Relaxed structures: Fm-3m Al(111) on Fm-3m Ar(111)

12 cells of Al(111) on 7 of Ar(111), with [11-2] along [2-31]; the film is strained by −0.6% and −0.6% in the plane and +0.7% along its normal. The learned potential PET-MAD placed the film on the substrate, for up to three pairs of terminations. DFT then relaxed up to 6 Å on each side of the interface, with the rest of the substrate held and the rest of the film rigid, and the same atoms of each slab alone.

The interface (Al72Ar49), relaxed in r2SCAN+rVV10:
121
Lattice="-1.8302 9.5098 0 -7.3206 -6.3399 0 0 0 48" pbc="T T F"
Ar -5.524 -3.183 7.019
Ar -7.355 -0.013 7.019
Ar -3.694 -0.013 7.019
Ar -0.034 -0.013 7.019
Ar -5.524 3.157 7.019
Ar -1.864 3.157 7.019
Ar -3.694 6.327 7.019
Ar -7.363 -2.132 10.107
Ar -3.703 -2.132 10.107
Ar -5.533 1.038 10.107
Ar -1.873 1.038 10.107
Ar -7.363 4.208 10.107
Ar -3.703 4.208 10.107
Ar -1.873 7.378 10.107
Ar -7.321 -4.227 13.247
Ar -5.49 -1.057 13.247
Ar -1.83 -1.057 13.247
Ar -7.321 2.113 13.247
Ar -3.66 2.113 13.247
Ar -5.49 5.283 13.247
Ar -1.83 5.283 13.247
Ar -5.49 -3.17 16.235
Ar -7.321 0 16.235
Ar -3.66 0 16.235
Ar 0 0 16.235
Ar -5.49 3.17 16.235
Ar -1.83 3.17 16.235
Ar -3.66 6.34 16.235
Ar -7.321 -2.113 19.224
Ar -3.66 -2.113 19.224
Ar -5.49 1.057 19.224
Ar -1.83 1.057 19.224
Ar -7.321 4.227 19.224
Ar -3.66 4.227 19.224
Ar -1.83 7.396 19.224
Ar -7.168 -4.187 22.35
Ar -5.329 -1.018 22.344
Ar -7.163 2.151 22.348
Ar -1.674 5.325 22.348
Ar -1.675 -1.022 22.353
Ar -3.504 2.151 22.359
Ar -5.335 5.314 22.359
Ar -7.106 0.049 25.439
Ar -3.447 0.046 25.439
Ar -8.929 3.218 25.446
Ar -1.617 3.219 25.44
Ar -5.282 -3.118 25.451
Ar -5.284 3.219 25.462
Ar -3.443 6.384 25.469
Al -7.262 -2.764 29.367
Al -4.515 -2.235 29.367
Al -6.346 -0.124 29.367
Al -3.602 0.407 29.368
Al -0.858 0.935 29.365
Al -8.177 1.988 29.365
Al -5.433 2.517 29.369
Al -2.69 3.048 29.367
Al -7.263 4.631 29.366
Al -4.518 5.16 29.37
Al -1.772 5.688 29.367
Al -3.602 7.803 29.368
Al -5.736 -3.293 31.7
Al -7.566 -1.18 31.701
Al -4.821 -0.651 31.702
Al -2.075 -0.123 31.701
Al -6.651 1.462 31.702
Al -3.906 1.99 31.702
Al -1.16 2.518 31.701
Al -8.481 3.575 31.7
Al -5.736 4.103 31.702
Al -2.99 4.631 31.702
Al -4.821 6.745 31.702
Al -2.075 7.273 31.701
Al -6.963 -4.346 34.031
Al -6.048 -1.705 34.031
Al -3.303 -1.176 34.031
Al -7.878 0.409 34.031
Al -5.133 0.937 34.031
Al -2.388 1.465 34.031
Al -6.963 3.05 34.031
Al -4.218 3.579 34.031
Al -1.473 4.107 34.031
Al -6.048 5.692 34.031
Al -3.303 6.22 34.031
Al -2.388 8.862 34.031
Al -7.268 -2.761 36.343
Al -4.523 -2.233 36.343
Al -6.353 -0.12 36.343
Al -3.608 0.409 36.343
Al -0.863 0.937 36.343
Al -8.184 1.994 36.343
Al -5.438 2.522 36.343
Al -2.693 3.05 36.343
Al -7.268 4.635 36.343
Al -4.523 5.163 36.343
Al -1.778 5.692 36.343
Al -3.608 7.805 36.343
Al -5.74 -3.294 38.65
Al -7.57 -1.181 38.65
Al -4.825 -0.652 38.65
Al -2.08 -0.124 38.65
Al -6.655 1.461 38.65
Al -3.91 1.989 38.65
Al -1.165 2.518 38.65
Al -8.486 3.574 38.65
Al -5.74 4.103 38.65
Al -2.995 4.631 38.65
Al -4.825 6.744 38.65
Al -2.08 7.272 38.65
Al -6.963 -4.357 40.977
Al -6.048 -1.716 40.977
Al -3.303 -1.187 40.977
Al -7.878 0.398 40.977
Al -5.133 0.926 40.977
Al -2.388 1.454 40.977
Al -6.963 3.039 40.977
Al -4.218 3.568 40.977
Al -1.473 4.096 40.977
Al -6.048 5.681 40.977
Al -3.303 6.209 40.977
Al -2.388 8.851 40.977

The strained slab of Fm-3m Al(111) alone (Al72), relaxed in r2SCAN+rVV10:
72
Lattice="-1.8302 9.5098 0 -7.3206 -6.3399 0 0 0 25.6" pbc="T T F"
Al -7.257 -2.771 6.958
Al -4.512 -2.242 6.958
Al -6.342 -0.129 6.958
Al -3.597 0.399 6.958
Al -0.852 0.928 6.958
Al -8.172 1.984 6.958
Al -5.427 2.513 6.958
Al -2.682 3.041 6.958
Al -7.257 4.626 6.958
Al -4.512 5.154 6.958
Al -1.767 5.683 6.958
Al -3.597 7.796 6.958
Al -5.727 -3.3 9.305
Al -7.557 -1.187 9.305
Al -4.812 -0.659 9.305
Al -2.066 -0.13 9.305
Al -6.642 1.454 9.305
Al -3.896 1.983 9.305
Al -1.151 2.511 9.305
Al -8.472 3.568 9.305
Al -5.727 4.096 9.305
Al -2.981 4.624 9.305
Al -4.812 6.738 9.305
Al -2.066 7.266 9.305
Al -6.955 -4.354 11.645
Al -6.04 -1.712 11.645
Al -3.294 -1.184 11.645
Al -7.87 0.401 11.645
Al -5.124 0.929 11.645
Al -2.379 1.458 11.645
Al -6.955 3.042 11.645
Al -4.209 3.571 11.645
Al -1.464 4.099 11.645
Al -6.04 5.684 11.645
Al -3.294 6.212 11.645
Al -2.379 8.854 11.645
Al -7.26 -2.769 13.956
Al -4.514 -2.241 13.956
Al -6.344 -0.127 13.956
Al -3.599 0.401 13.956
Al -0.854 0.929 13.956
Al -8.175 1.986 13.956
Al -5.429 2.514 13.956
Al -2.684 3.042 13.956
Al -7.26 4.627 13.956
Al -4.514 5.156 13.956
Al -1.769 5.684 13.956
Al -3.599 7.797 13.956
Al -5.731 -3.302 16.263
Al -7.562 -1.189 16.263
Al -4.816 -0.66 16.263
Al -2.071 -0.132 16.263
Al -6.647 1.453 16.263
Al -3.901 1.982 16.263
Al -1.156 2.51 16.263
Al -8.477 3.566 16.263
Al -5.731 4.095 16.263
Al -2.986 4.623 16.263
Al -4.816 6.736 16.263
Al -2.071 7.265 16.263
Al -6.954 -4.365 18.59
Al -6.039 -1.723 18.59
Al -3.294 -1.195 18.59
Al -7.869 0.39 18.59
Al -5.124 0.918 18.59
Al -2.379 1.447 18.59
Al -6.954 3.032 18.59
Al -4.209 3.56 18.59
Al -1.464 4.088 18.59
Al -6.039 5.673 18.59
Al -3.294 6.202 18.59
Al -2.379 8.843 18.59
